Relaxed structures from a DFT study of one Xe atom in organosilicate glass (SiCOH) with CH2 as a quarter of its bridges (modelled as Si32C16O48H32)

They can include metastable forms, forms that only their symmetry keeps from distorting, and reference structures, such as a clean host or a free molecule. Many lattices were held, and may come from another functional. Learned potentials proposed many of the starting structures, and made any amorphous part.

A cell of the film with one added Xe (16 C, 32 H, 48 O, 32 Si and 1 Xe atoms), relaxed in r2SCAN+rVV10:
129
Lattice="12.08 0.0068 0.0927 0.0092 11.5785 -0.2185 0.0942 -0.2168 11.8765" pbc="T T T"
Xe 5.689 8.919 -0.041
O 11.375 1.397 0.082
H 6.53 4.306 0.094
O 8.772 7.143 0.073
O 8.509 0.63 0.227
O 2.348 2.066 0.419
H 10.342 4.022 0.39
H 1.257 9.548 0.421
C 6.646 5.313 0.517
Si 8.489 5.635 0.702
H 3.821 6.613 0.782
O 11.175 7.996 0.756
Si 1.479 3.296 1.028
Si 3.222 0.852 1.05
O 4.694 1.364 1.425
C 1.435 9.325 1.471
H 2.466 8.96 1.56
Si 11.371 1.472 1.706
Si 8.246 1.027 1.79
O 7.115 2.215 1.768
Si 0.242 7.966 1.843
O 0.279 2.719 1.944
C 3.987 6.425 1.853
O 1.064 6.542 1.877
O 2.388 4.209 1.96
Si 5.533 5.373 2.026
H 6.879 10.645 1.956
O 11.964 0.072 2.275
H 4.212 7.401 2.303
O 2.519 0.29 2.401
Si 5.626 2.277 2.426
O 5.154 3.824 2.404
Si 2.384 5.745 2.45
Si 1.25 10.882 2.421
C 9.766 1.786 2.511
H 9.592 2.868 2.534
C 9.099 5.81 2.471
H 9.661 6.752 2.457
C 7.609 11.181 2.578
H 9.835 5.037 2.729
H 8.421 10.468 2.779
O 6.355 6.028 3.292
H 10.664 8.921 3.497
H 9.869 1.471 3.559
C 11.553 8.283 3.608
Si 7.878 5.883 3.863
O 1.135 10.569 4.015
C 5.642 1.567 4.13
O 2.249 5.621 4.066
H 11.228 7.343 4.073
H 4.795 10.213 4.176
Si 6.741 0.067 4.39
H 4.618 1.324 4.445
O 8.03 4.439 4.645
O 2.074 8.188 4.612
Si 0.706 9.118 4.636
H 6.199 9.264 4.617
H 7.924 8.213 4.731
H 5.983 2.367 4.803
C 5.703 10.225 4.804
C 8.161 7.222 5.136
Si 2.175 6.69 5.25
H 9.247 7.239 5.334
O 7.955 0.374 5.485
Si 8.324 4.151 6.209
O 0.842 6.482 6.157
O 3.474 6.521 6.176
H 0.549 1.902 6.273
C 0.134 9.255 6.386
H 0.782 3.638 6.498
O 9.934 4.044 6.47
H 11.202 9.683 6.517
Si 5.063 10.241 6.529
O 7.654 2.735 6.619
Si 8.341 1.27 6.768
Si 7.441 6.914 6.835
O 4.039 9.006 6.811
O 9.948 1.484 6.941
H 0.803 9.944 6.919
O 4.245 0.055 7
C 0.408 2.727 6.984
O 5.847 7.141 6.978
O 7.663 5.315 7.096
Si 4.303 7.454 7.196
Si 0.217 7.587 7.194
Si 10.678 2.897 7.377
O 10.843 7.02 7.66
H 8.505 8.913 7.747
O 6.213 10.159 7.704
O 7.835 0.607 8.132
C 8.254 7.927 8.153
O 2.876 1.841 8.276
Si 3.84 0.571 8.496
Si 1.395 2.452 8.522
O 1.196 7.691 8.476
O 3.787 7.168 8.713
Si 6.783 11.29 8.744
Si 9.728 7.11 8.838
H 7.515 8.092 8.947
O 10.33 3.221 8.954
H 10.593 10.413 9.046
O 2.994 10.947 8.977
H 9.925 0.461 9.229
O 1.684 3.908 9.184
H 5.757 1.867 9.347
O 9.27 5.625 9.306
C 5.387 0.842 9.491
O 0.57 1.47 9.525
Si 2.401 7.451 9.516
C 10.364 11.282 9.678
O 7.64 10.569 9.926
Si 10.198 4.486 9.989
O 11.651 5.234 10.106
O 10.447 7.889 10.082
Si 1.099 4.849 10.35
O 2.588 8.784 10.417
Si 2.464 10.4 10.393
O 2.021 6.185 10.467
Si 11.898 0.417 10.593
H 5.166 0.73 10.559
O 0.911 10.807 10.613
Si 8.99 10.817 10.835
H 8.928 3.171 11.624
H 6.384 5.789 11.621
Si 10.011 8.023 11.64
O 3.37 11.042 11.585
O 1.038 4 11.709
C 9.556 4.071 11.665
O 9.372 9.517 11.761

A cell of the film with one added Xe (16 C, 32 H, 48 O, 32 Si and 1 Xe atoms), relaxed in r2SCAN+rVV10:
129
Lattice="11.8382 0.1619 0.2626 0.1612 11.999 0.07 0.2624 0.0721 12.0268" pbc="T T T"
C 9.445 9.126 0.269
O 8.122 4.057 0.475
O 4.822 1.422 0.816
H 9.864 10.022 0.752
H 1.383 0.949 0.867
O 8.379 6.601 0.944
O 2.384 9.829 0.98
H 7.467 11.516 1.069
H 4.138 3.854 1.38
Si 5.915 9.689 1.547
Si 8.547 8.103 1.572
H 7.31 2.475 1.735
Si 8.084 5.169 1.661
C 6.717 11.33 1.847
O 7.05 8.607 1.963
Si 5.628 0.884 2.142
H 1.123 4.863 2.132
O 6.63 5.113 2.37
C 4.101 4.058 2.457
H 10.326 4.784 2.49
H 2.48 7.368 2.475
O 4.598 9.505 2.473
Si 2.981 9.671 2.474
C 6.71 2.279 2.632
H 3.935 5.145 2.555
H 0.269 3.462 2.8
H 7.295 11.143 2.769
O 2.344 1.703 2.888
H 10.56 8.314 2.95
C 1.051 4.202 3.006
C 9.358 4.948 2.986
Si 5.839 3.86 3.128
H 1.106 8.301 3.057
C 9.519 8.034 3.167
C 2.194 8.179 3.161
Xe 10.51 0.559 3.278
Si 2.645 3.282 3.273
O 2.579 11.037 3.251
O 4.614 0.543 3.39
H 7.407 1.982 3.421
H 9.165 4.045 3.582
Si 3.017 0.444 3.701
H 9.131 8.818 3.833
Si 9.65 6.422 4.107
Si 0.636 5.171 4.515
O 11.204 6.327 4.612
O 3.019 3.296 4.871
O 1.918 6.071 4.926
Si 2.476 7.587 4.866
C 6.041 4.102 4.98
H 6.926 0.77 5.102
H 7.014 4.618 5.05
H 5.295 4.838 5.319
O 4.051 7.541 5.271
O 8.694 6.39 5.443
C 2.631 0.595 5.482
H 1.547 0.448 5.585
H 8.261 1.801 5.635
O 0.331 4.136 5.737
C 7.299 1.368 5.946
O 1.702 8.547 5.912
H 8.926 10.646 5.854
Si 3.115 2.244 6.113
O 6.514 7.638 6.143
H 3.271 11.779 6.099
Si 6.132 2.774 6.29
Si 4.98 7.965 6.514
O 4.638 2.219 6.658
Si 7.899 7.015 6.709
O 4.773 9.537 6.832
H 10.008 11.616 6.826
C 9.12 10.965 6.891
Si 0.978 3.986 7.208
O 11.177 9.038 7.239
Si 7.597 0.146 7.309
O 2.11 2.83 7.252
Si 0.923 8.922 7.266
O 8.733 8.192 7.423
O 6.733 3.425 7.662
O 1.66 5.383 7.679
O 1.325 10.447 7.667
O 6.327 11.427 7.653
O 7.575 5.902 7.836
O 4.552 7.163 7.846
Si 9.698 9.442 7.776
Si 5.066 10.546 8.071
O 3.732 11.417 8.33
O 1.314 7.867 8.442
O 11.617 3.805 8.503
Si 6.88 4.677 8.645
O 8.053 0.855 8.712
Si 2.195 11.167 8.844
Si 1.589 6.352 8.982
O 1.466 0.645 9.168
O 5.4 5.09 9.184
Si 4.58 6.476 9.305
H 3.914 2.25 9.418
O 9.833 9.633 9.396
O 5.381 9.748 9.429
O 3.034 6.274 9.748
O 7.775 4.269 9.918
Si 11.656 4.099 10.108
H 11.177 6.467 10.184
H 2.753 9.189 10.189
Si 7.683 0.704 10.275
C 2.121 10.074 10.31
C 12.095 5.891 10.378
O 5.337 7.376 10.418
O 7.615 8.768 10.389
H 1.087 9.72 10.422
O 6.088 0.719 10.497
Si 1.812 1.595 10.484
C 3.595 2.148 10.465
O 0.91 2.948 10.506
Si 6.012 8.834 10.589
O 10.219 3.741 10.719
Si 8.886 9.734 10.72
H 3.654 3.151 10.905
O 8.423 11.29 10.906
Si 8.665 3.528 11.038
O 8.342 1.936 11.094
H 0.528 5.906 11.163
Si 4.721 0.985 11.337
O 4.142 11.552 11.587
Si 2.621 10.99 11.806
H 0.343 0.28 11.934
C 1.417 0.51 11.949
H 10.575 8.572 12.033
O 5.726 9.425 12.05

A cell of the film with one added Xe (16 C, 32 H, 48 O, 32 Si and 1 Xe atoms), relaxed in r2SCAN+rVV10:
129
Lattice="11.8382 0.1619 0.2626 0.1612 11.999 0.07 0.2624 0.0721 12.0268" pbc="T T T"
C 9.444 9.14 0.294
O 8.127 4.069 0.5
O 4.824 1.436 0.836
H 9.862 10.036 0.777
H 1.387 0.957 0.891
O 8.377 6.616 0.968
O 2.386 9.837 1.004
H 7.46 11.525 1.08
H 4.144 3.863 1.405
Si 8.548 8.117 1.597
Si 5.914 9.697 1.571
Si 8.088 5.182 1.684
H 7.318 2.481 1.761
C 6.714 11.339 1.862
O 7.051 8.618 1.992
Si 5.629 0.894 2.161
H 1.129 4.873 2.156
O 6.637 5.121 2.396
C 4.106 4.066 2.482
H 10.337 4.832 2.49
H 2.486 7.377 2.498
O 4.598 9.515 2.499
Si 2.981 9.681 2.499
H 3.942 5.154 2.581
C 6.714 2.285 2.655
H 0.273 3.474 2.822
H 7.299 11.155 2.78
O 2.345 1.713 2.913
C 1.056 4.213 3.029
C 9.372 4.969 2.999
H 10.566 8.325 2.964
H 1.107 8.302 3.078
Si 5.846 3.867 3.152
C 9.526 8.049 3.189
C 2.196 8.187 3.185
Xe 10.525 0.396 3.325
Si 2.649 3.291 3.298
O 2.577 11.046 3.276
O 4.615 0.551 3.409
H 7.408 1.985 3.446
H 9.203 4.057 3.588
Si 3.019 0.453 3.724
H 9.146 8.838 3.854
Si 9.657 6.438 4.129
Si 0.64 5.181 4.539
O 11.21 6.339 4.637
O 3.023 3.305 4.895
Si 2.48 7.595 4.889
C 6.048 4.11 5.004
O 1.924 6.078 4.951
H 6.923 0.774 5.129
H 7.021 4.625 5.073
H 5.302 4.847 5.342
O 4.056 7.553 5.291
C 2.641 0.602 5.507
O 8.699 6.402 5.462
H 1.558 0.446 5.617
H 8.263 1.803 5.652
O 0.335 4.144 5.759
O 1.705 8.553 5.936
H 8.913 10.644 5.883
C 7.301 1.373 5.969
Si 3.12 2.253 6.137
H 3.289 11.79 6.12
O 6.517 7.644 6.167
Si 6.137 2.782 6.314
Si 4.984 7.975 6.537
O 4.643 2.23 6.683
Si 7.904 7.023 6.731
H 10.008 11.62 6.835
O 4.78 9.547 6.856
C 9.119 10.97 6.915
Si 0.981 3.993 7.231
Si 7.6 0.156 7.334
O 2.113 2.838 7.276
Si 0.926 8.93 7.29
O 11.18 9.048 7.263
O 8.736 8.199 7.448
O 6.74 3.432 7.686
O 1.661 5.391 7.702
O 1.329 10.455 7.69
O 6.33 11.439 7.68
Si 9.701 9.45 7.801
O 7.58 5.908 7.857
O 4.551 7.172 7.866
Si 5.069 10.555 8.096
O 3.735 11.425 8.355
O 11.62 3.812 8.525
O 1.316 7.875 8.466
O 8.057 0.867 8.735
Si 6.882 4.686 8.667
Si 2.198 11.174 8.868
Si 1.59 6.359 9.005
O 1.466 0.652 9.191
O 5.401 5.099 9.202
Si 4.581 6.485 9.325
H 3.911 2.26 9.44
O 9.834 9.641 9.421
O 5.383 9.756 9.454
O 3.036 6.282 9.77
O 7.771 4.279 9.946
Si 11.655 4.107 10.13
H 11.179 6.475 10.204
H 2.758 9.197 10.214
Si 7.685 0.716 10.298
C 2.125 10.082 10.334
C 12.096 5.898 10.4
O 5.339 7.383 10.439
O 7.616 8.777 10.415
H 1.091 9.727 10.447
O 6.088 0.73 10.517
Si 1.811 1.602 10.508
C 3.593 2.156 10.487
O 0.905 2.953 10.53
Si 6.013 8.841 10.614
O 10.217 3.756 10.741
Si 8.886 9.744 10.744
H 3.652 3.159 10.929
O 8.422 11.3 10.927
O 8.344 1.947 11.119
Si 8.665 3.539 11.062
H 0.527 5.915 11.186
Si 4.723 0.996 11.358
O 4.145 11.562 11.613
Si 2.625 10.999 11.831
H 0.345 0.287 11.962
C 1.419 0.518 11.974
H 10.575 8.585 12.059
O 5.723 9.426 12.076

A cell of the film with one added Xe (16 C, 32 H, 48 O, 32 Si and 1 Xe atoms), relaxed in r2SCAN+rVV10:
129
Lattice="11.8382 0.1619 0.2626 0.1612 11.999 0.07 0.2624 0.0721 12.0268" pbc="T T T"
O 8.066 4.069 0.434
H 9.87 10.013 0.706
O 4.81 1.433 0.788
H 1.401 0.951 0.854
O 8.343 6.611 0.903
O 2.406 9.828 0.954
H 7.442 11.532 1.007
H 4.123 3.86 1.369
Si 8.546 8.109 1.533
Si 5.92 9.693 1.529
Si 8.059 5.178 1.623
H 7.306 2.481 1.715
C 6.71 11.343 1.802
O 7.065 8.628 1.963
Si 5.619 0.891 2.111
H 1.109 4.859 2.126
C 4.09 4.06 2.448
H 10.321 4.818 2.408
O 6.619 5.119 2.36
H 3.924 5.147 2.549
H 2.51 7.362 2.45
O 4.607 9.512 2.462
Si 2.989 9.67 2.453
C 6.701 2.282 2.608
H 7.312 11.165 2.711
H 0.256 3.459 2.796
H 10.608 8.236 2.829
O 2.338 1.702 2.874
C 9.36 4.958 2.923
C 1.04 4.198 3
H 1.12 8.281 3.014
Si 5.831 3.861 3.112
C 9.562 8.025 3.096
C 2.208 8.171 3.132
O 2.574 11.034 3.228
Xe 10.507 0.551 3.276
Si 2.635 3.28 3.264
O 4.61 0.541 3.362
H 7.393 1.978 3.399
H 9.19 4.045 3.51
Si 3.014 0.441 3.68
H 9.253 8.847 3.757
Si 9.648 6.425 4.055
Si 0.624 5.169 4.508
O 11.187 6.315 4.597
Si 2.475 7.588 4.842
O 3.006 3.293 4.862
O 1.901 6.079 4.914
C 6.035 4.091 4.964
H 7.012 4.599 5.035
H 6.853 0.733 5.083
H 5.295 4.831 5.309
O 4.049 7.534 5.253
O 8.666 6.409 5.37
C 2.634 0.585 5.463
H 1.552 0.424 5.568
H 8.218 1.748 5.568
O 0.32 4.14 5.735
H 8.88 10.609 5.818
C 7.259 1.333 5.91
O 1.706 8.565 5.877
Si 3.102 2.236 6.1
O 6.518 7.684 6.11
H 3.282 11.772 6.076
Si 6.119 2.757 6.269
Si 4.978 7.972 6.492
O 4.623 2.22 6.653
Si 7.893 7.023 6.655
O 4.737 9.536 6.822
C 9.099 10.942 6.845
H 9.983 11.595 6.75
O 2.088 2.812 7.238
Si 0.971 3.982 7.203
Si 0.93 8.929 7.236
O 11.184 9.04 7.208
Si 7.743 12.123 7.349
O 8.753 8.166 7.392
O 6.74 3.401 7.636
O 1.322 10.454 7.645
O 1.674 5.371 7.667
Si 9.7 9.432 7.738
O 6.323 11.398 7.657
O 7.553 5.891 7.759
O 4.582 7.149 7.819
Si 5.042 10.539 8.063
O 3.721 11.433 8.316
O 1.333 7.867 8.403
O 11.613 3.819 8.508
Si 6.889 4.67 8.597
O 8.053 0.85 8.667
Si 2.184 11.176 8.827
Si 1.608 6.357 8.958
O 1.45 0.65 9.156
O 5.414 5.074 9.158
Si 4.602 6.466 9.28
H 3.91 2.231 9.377
O 9.834 9.638 9.356
O 5.328 9.733 9.424
O 3.054 6.28 9.721
O 7.817 4.289 9.856
Si 11.668 4.12 10.113
Si 7.696 0.719 10.236
H 11.203 6.487 10.179
H 2.736 9.19 10.162
O 7.604 8.803 10.333
C 2.114 10.081 10.291
C 3.598 2.145 10.428
C 12.121 5.91 10.368
O 5.366 7.357 10.396
H 1.077 9.739 10.413
O 6.103 0.736 10.477
Si 1.813 1.6 10.469
O 0.914 2.956 10.503
Si 6.005 8.83 10.567
Si 8.884 9.749 10.677
O 10.234 3.791 10.751
H 3.667 3.154 10.854
O 8.443 11.31 10.872
O 8.368 1.956 11.036
Si 8.671 3.551 11.004
H 0.565 5.932 11.15
Si 4.727 0.991 11.306
O 4.158 11.55 11.552
Si 2.637 10.993 11.783
H 0.361 0.278 11.926
C 1.434 0.513 11.936
H 10.556 8.56 11.978
O 5.732 9.402 12.037
C 9.698 9.197 12.248

A cell of the film with one added Xe (16 C, 32 H, 48 O, 32 Si and 1 Xe atoms), relaxed in r2SCAN+rVV10:
129
Lattice="11.8382 0.1619 0.2626 0.1612 11.999 0.07 0.2624 0.0721 12.0268" pbc="T T T"
C 9.447 9.138 0.344
O 8.132 4.06 0.548
H 9.858 10.037 0.827
H 1.398 0.956 0.931
O 4.816 1.429 0.877
O 8.388 6.607 1.015
O 2.393 9.837 1.042
H 7.455 11.515 1.117
H 4.146 3.862 1.444
Si 8.548 8.11 1.642
Si 5.908 9.687 1.607
Si 8.094 5.174 1.731
H 7.321 2.469 1.805
C 6.707 11.329 1.897
O 7.046 8.607 2.021
Si 5.625 0.886 2.199
H 1.129 4.866 2.192
O 6.641 5.114 2.44
C 4.109 4.063 2.522
H 10.339 4.812 2.545
H 2.476 7.376 2.54
O 4.597 9.506 2.543
Si 2.981 9.677 2.539
H 3.945 5.15 2.623
C 6.711 2.276 2.695
H 7.29 11.144 2.816
H 0.275 3.469 2.865
O 2.349 1.709 2.952
C 1.058 4.209 3.068
C 9.374 4.959 3.05
H 1.103 8.306 3.125
H 10.541 8.361 3.05
Si 5.847 3.861 3.193
C 9.505 8.049 3.248
C 2.191 8.188 3.227
Xe 10.556 0.188 3.347
Si 2.651 3.287 3.337
O 2.576 11.043 3.316
O 4.615 0.543 3.451
H 7.399 1.971 3.489
H 9.196 4.052 3.644
Si 3.019 0.449 3.765
H 9.085 8.817 3.913
Si 9.659 6.432 4.176
Si 0.645 5.182 4.576
O 11.218 6.344 4.668
O 3.023 3.302 4.935
Si 2.481 7.595 4.93
C 6.047 4.1 5.045
O 1.931 6.076 4.988
H 7.019 4.618 5.117
H 6.886 0.745 5.183
O 4.057 7.556 5.331
H 5.298 4.835 5.383
C 2.639 0.6 5.548
O 8.713 6.383 5.518
H 1.556 0.448 5.655
H 8.245 1.771 5.662
O 0.337 4.152 5.8
H 8.891 10.621 5.932
C 7.287 1.354 6.006
O 1.702 8.549 5.98
Si 3.118 2.251 6.177
O 6.519 7.61 6.206
H 3.283 11.787 6.164
Si 6.135 2.771 6.355
Si 4.991 7.967 6.576
O 4.639 2.227 6.727
Si 7.907 7.003 6.78
O 4.813 9.543 6.888
H 9.997 11.595 6.868
C 9.106 10.952 6.961
O 2.11 2.839 7.314
Si 0.982 3.997 7.271
Si 0.919 8.925 7.331
O 11.173 9.037 7.304
Si 7.598 0.15 7.382
O 8.728 8.186 7.498
O 6.742 3.418 7.726
O 1.665 5.393 7.743
O 1.316 10.452 7.731
O 6.326 11.447 7.747
Si 9.695 9.436 7.848
O 7.588 5.891 7.911
O 4.544 7.178 7.909
Si 5.072 10.544 8.14
O 3.728 11.402 8.389
O 1.313 7.873 8.51
O 11.621 3.818 8.565
Si 6.877 4.67 8.711
O 8.067 0.867 8.777
Si 2.192 11.166 8.908
Si 1.591 6.359 9.048
O 1.475 0.649 9.231
O 5.39 5.087 9.226
Si 4.58 6.478 9.362
H 3.911 2.268 9.48
O 9.836 9.626 9.468
O 5.381 9.738 9.494
O 3.036 6.281 9.814
O 7.749 4.261 10
Si 11.655 4.107 10.17
Si 7.693 0.713 10.34
H 11.183 6.473 10.256
H 2.737 9.186 10.255
C 12.101 5.896 10.445
C 2.113 10.078 10.376
Si 1.813 1.601 10.548
C 3.595 2.16 10.527
O 5.348 7.365 10.479
O 7.616 8.772 10.469
H 1.076 9.733 10.494
O 6.096 0.738 10.56
O 0.897 2.946 10.57
Si 6.011 8.827 10.657
O 10.21 3.767 10.771
Si 8.888 9.737 10.791
H 3.654 3.162 10.972
O 8.425 11.295 10.965
Si 8.664 3.533 11.107
O 8.36 1.937 11.165
H 0.536 5.909 11.231
Si 4.724 0.995 11.394
O 4.147 11.559 11.633
Si 2.628 10.996 11.867
H 0.352 0.287 12.007
C 1.426 0.516 12.015
H 10.583 8.59 12.111
O 5.707 9.414 12.116

A cell of the film with one added Xe (16 C, 32 H, 48 O, 32 Si and 1 Xe atoms), relaxed in r2SCAN+rVV10:
129
Lattice="12.4767 0.0585 -0.1955 0.0595 11.8126 0.023 -0.1961 0.0232 11.8297" pbc="T T T"
Si 1.955 10.907 0.059
H 2.28 3.842 0.163
C 2.328 2.778 0.426
C 10.307 0.26 0.505
H 7.656 8.541 0.503
H 1.286 2.465 0.596
O 0.492 11.227 0.616
Si 6.71 6.277 0.684
H 9.406 11.586 0.742
H 10.181 1.317 0.778
H 8.895 7.357 0.907
H 7.436 3.929 0.959
H 2.465 5.886 1.017
O 5.179 6.759 1.108
C 7.866 7.67 1.142
O 2.955 10.729 1.317
O 5.353 11.784 1.266
Si 11.751 11.305 1.487
C 7.168 4.74 1.647
O 4.739 3.269 1.904
O 11.407 9.751 1.906
Si 3.226 2.689 2.047
H 11.952 5.038 2.034
C 2.514 6.254 2.05
H 1.946 7.194 2.07
Si 4.037 11.547 2.193
H 8.047 4.938 2.274
Si 4.281 6.642 2.473
O 3.328 1.155 2.605
Si 5.816 4.165 2.746
Si 7.858 8.26 2.899
C 12.23 0.457 2.96
H 0.826 0.608 3.038
H 11.728 1.434 2.96
O 2.381 3.567 3.119
C 12.352 4.962 3.053
O 9.262 8.995 3.237
O 6.642 9.307 3.175
Si 1.744 5.077 3.262
O 4.982 5.442 3.35
O 4.335 8.016 3.341
Si 10.872 9.077 3.286
H 12.147 3.935 3.393
O 11.535 7.617 3.494
O 4.42 10.674 3.481
Si 5.173 9.291 3.864
O 6.442 3.291 3.953
O 7.655 7.057 3.988
H 9.048 1.97 4.082
Si 11.464 6.132 4.19
O 9.872 5.739 4.354
O 11.297 10.038 4.507
H 9.787 3.463 4.638
O 2.171 5.665 4.721
Si 12.033 11.49 4.652
C 9.123 2.65 4.948
Si 8.55 6.312 5.127
Si 7.414 3.329 5.258
O 10.99 0.639 5.488
O 5.257 9.248 5.484
H 1.559 10.188 5.502
H 1.791 0.118 5.618
C 1.109 11.14 5.811
C 7.521 5.03 5.946
C 12.204 6.07 5.898
H 6.506 5.443 6.022
Si 9.876 1.533 6.225
Si 1.529 5.556 6.215
O 6.664 2.354 6.341
H 12.072 7.067 6.34
O 9.066 7.338 6.29
O 6.246 11.56 6.301
H 1.407 3.072 6.386
H 11.587 5.388 6.503
H 3.016 3.733 6.637
Si 6.044 9.999 6.676
O 8.635 0.615 6.757
C 1.955 3.87 6.904
O 7.499 9.325 6.87
Si 7.052 0.928 6.967
H 7.9 4.933 6.975
O 2.276 6.67 7.139
H 5.008 6.958 7.263
O 10.617 2.226 7.517
Si 8.46 8.205 7.524
O 11.652 10.477 7.587
Si 0.644 11.129 7.581
O 0.457 0.873 8.024
H 5.072 5.343 7.952
O 5.209 9.885 8.07
C 4.884 6.398 8.204
O 9.69 8.86 8.326
Si 11.88 1.952 8.517
O 7.594 7.266 8.529
O 1.682 10.308 8.526
O 6.727 0.991 8.557
Si 3.074 6.61 8.568
H -0.086 7.469 8.623
Si 1.744 3.702 8.733
Si 11.079 9.539 8.793
O 0.16 3.304 8.991
O 2.832 8.053 9.278
O 2.633 2.496 9.397
Si 6.212 6.955 9.38
C -0.092 8.24 9.405
Si 1.581 9.041 9.547
C 2.245 5.285 9.597
Si 5.739 9.863 9.61
O 7.276 10.443 9.624
O 9.024 0.6 9.738
Si 7.484 0.232 9.769
O 11.439 1.32 9.95
H 1.347 5.766 10.016
O 5.763 8.348 10.13
O 10.841 10.498 10.092
H 12.15 7.802 10.16
Si 10.394 0.202 10.514
H 2.891 5.046 10.451
H 7.511 5.269 10.561
O 4.904 10.825 10.618
H 5.804 4.927 10.675
C 6.537 5.748 10.727
Si 2.805 1.809 10.85
O 2.122 0.34 10.898
Xe 10.539 5.006 10.997
O 4.401 1.591 11.072
O 1.752 9.555 11.071
O 6.828 0.667 11.191
Si 5.278 0.312 11.501

A cell of the film with one added Xe (16 C, 32 H, 48 O, 32 Si and 1 Xe atoms), relaxed in r2SCAN+rVV10:
129
Lattice="12.4767 0.0585 -0.1955 0.0595 11.8126 0.023 -0.1961 0.0232 11.8297" pbc="T T T"
Si 1.954 10.883 0.055
H 2.405 3.859 0.171
C 2.39 2.793 0.428
C 10.289 0.156 0.485
H 7.656 8.481 0.45
H 1.33 2.533 0.569
Si 6.688 6.233 0.641
O 0.501 11.209 0.633
H 9.435 11.383 0.669
H 10.05 1.182 0.788
H 7.354 3.865 0.898
H 8.886 7.287 0.856
H 2.441 5.877 1.019
O 5.163 6.72 1.085
C 7.862 7.613 1.094
O 5.307 11.767 1.23
O 2.947 10.646 1.31
Si 11.749 11.274 1.491
C 7.14 4.687 1.592
O 11.443 9.719 1.938
O 4.766 3.173 2.016
H 11.935 5.102 2.003
Si 3.228 2.649 2.075
C 2.506 6.229 2.056
H 1.944 7.174 2.095
H 8.055 4.868 2.171
Si 4.009 11.503 2.17
Si 4.277 6.61 2.462
O 3.27 1.097 2.591
Si 5.843 4.142 2.771
Si 7.849 8.209 2.842
C 12.171 0.476 2.948
H 11.619 1.425 2.92
H 0.757 0.674 3.041
C 12.321 4.977 3.024
O 2.352 3.534 3.12
O 6.625 9.254 3.092
Xe 7.948 0.373 3.166
O 9.265 8.909 3.195
H 12.079 3.945 3.325
Si 1.721 5.05 3.259
O 4.984 5.417 3.34
O 4.331 7.982 3.338
Si 10.866 9.07 3.312
O 4.43 10.647 3.458
O 11.579 7.644 3.587
Si 5.181 9.261 3.831
O 7.602 7.033 3.948
O 6.552 3.361 3.996
H 9.494 2.673 4.177
Si 11.448 6.127 4.2
O 9.839 5.794 4.328
O 11.197 10.089 4.516
Si 11.973 11.525 4.646
O 2.142 5.622 4.725
Si 8.52 6.36 5.112
C 9.246 2.924 5.214
Si 7.448 3.428 5.353
H 9.828 3.823 5.437
O 5.305 9.259 5.449
O 10.97 0.705 5.49
H 1.505 10.209 5.462
H 1.749 0.137 5.565
C 1.066 11.164 5.78
C 12.168 5.972 5.91
C 7.462 5.141 5.996
H 6.45 5.564 6.004
Si 1.506 5.511 6.221
O 9.055 7.42 6.234
Si 9.882 1.571 6.294
O 6.211 11.616 6.306
O 6.679 2.41 6.384
H 1.399 3.031 6.418
H 11.973 6.926 6.418
H 11.58 5.218 6.455
Si 6.05 10.041 6.648
O 8.622 0.639 6.749
H 3.007 3.698 6.664
O 7.527 9.419 6.845
C 1.946 3.838 6.925
Si 7.046 0.964 6.978
H 7.812 5.1 7.037
O 2.244 6.643 7.133
H 4.99 6.96 7.233
Si 8.454 8.264 7.487
O 10.621 2.174 7.626
O 11.651 10.493 7.57
Si 0.645 11.139 7.561
H 5.066 5.342 7.913
O 0.483 0.87 8.05
O 5.21 9.88 8.035
C 4.873 6.394 8.172
O 9.693 8.87 8.308
O 7.564 7.32 8.465
H -0.054 7.473 8.537
O 1.692 10.296 8.477
O 6.744 0.996 8.574
Si 11.909 1.927 8.583
Si 3.068 6.598 8.55
Si 1.748 3.689 8.757
Si 11.094 9.528 8.761
O 0.172 3.29 9.057
O 2.837 8.049 9.249
Si 6.206 6.964 9.337
C -0.078 8.22 9.339
O 2.647 2.481 9.402
Si 1.583 9.035 9.505
C 2.265 5.277 9.601
Si 5.733 9.856 9.577
O 7.274 10.423 9.597
O 9.052 0.548 9.725
Si 7.505 0.205 9.764
O 11.482 1.274 10.008
H 1.374 5.754 10.037
H 12.158 7.755 10.078
O 5.742 8.342 10.104
O 10.882 10.455 10.084
H 2.932 5.046 10.441
Si 10.417 0.15 10.514
H 7.591 5.353 10.533
H 5.914 4.871 10.567
O 4.9 10.825 10.579
C 6.573 5.747 10.671
O 2.155 0.339 10.939
Si 2.842 1.807 10.857
O 4.444 1.598 11.04
O 1.729 9.557 11.028
O 6.85 0.619 11.197
Si 5.285 0.298 11.474
